Ba4Mg2Sb3As (Cm)

This crystal was built from Sr2MgSb2 (Cmc21; itself a constructed crystal) by replacing 25% of the Sb by As in an ordered pattern, then replacing Sr by Ba.

Method
The geometry is from r2SCAN (our DFT code, 500 eV cutoff) under symmetry constraints. Single-point runs followed with the hybrid HSE06 (our DFT code). Values from PBEsol (our DFT code) follow a separate relaxation.

Computing times, on virtual CPUs of a shared AMD EPYC server
Method | k-points | One run
r2SCAN (our DFT code) | 6×3×6 | 2.3 min on 1 CPU
PBEsol (our DFT code) | 6×3×6 | 86 s on 1 CPU
mBEEF (VASP) | 6×3×6 | not given
r2SCAN+D4 (our DFT code) | 6×3×6 | 1.7 min on 1 CPU
LAK (VASP) | 6×3×6 | not given
HSE06 (our DFT code) | 3×2×3 | 95 s on 2 CPUs
HSE12s+SOC (our DFT code) | 3×2×3 | 5.8 min on 6 CPUs
One run is the wall time to compute the 10-atom cell from scratch, at fixed geometry with those k-points, plus any analysis of its bands, orbitals and charges, which differs between methods.

Spin-orbit coupling is left out of the properties listed below, though the crystal holds Sb.

Structure
The crystal is monoclinic (Cm). Its primitive cell in POSCAR format:
Ba4Mg2Sb3As
1.0
0 0 4.8125
-8.5852 -0.0422 0
-0.0478 -9.0257 2.4063
Mg Ba As Sb
2 4 1 3
Direct
0.4088 0.6463 0.1824
0.5947 0.1514 0.8106
0.0431 0.4991 0.9138
0.9632 0.0043 0.0735
0.2063 0.8546 0.5875
0.7884 0.3325 0.4232
0.1634 0.2213 0.6732
0.8308 0.7222 0.3385
0.4391 0.3014 0.1218
0.5622 0.8025 0.8756

Properties
Band gap (eV): r2SCAN gives 0.98, HSE06 gives 1.21, PBEsol gives 0.61
Formation energy (eV/atom): r2SCAN gives −1.189, PBEsol gives −0.991
Volume per atom (Å³): r2SCAN gives 37.29, PBEsol gives 35.75
Bulk modulus (GPa): PBEsol gives 34
Harmonic-mean electron mass (m_e): r2SCAN gives 0.388
Harmonic-mean hole mass (m_e): r2SCAN gives 0.41

In r2SCAN the gap is indirect; the valence edge is mainly Sb p.

Stability
At 0 K, r2SCAN finds no imaginary vibration at the zone centre.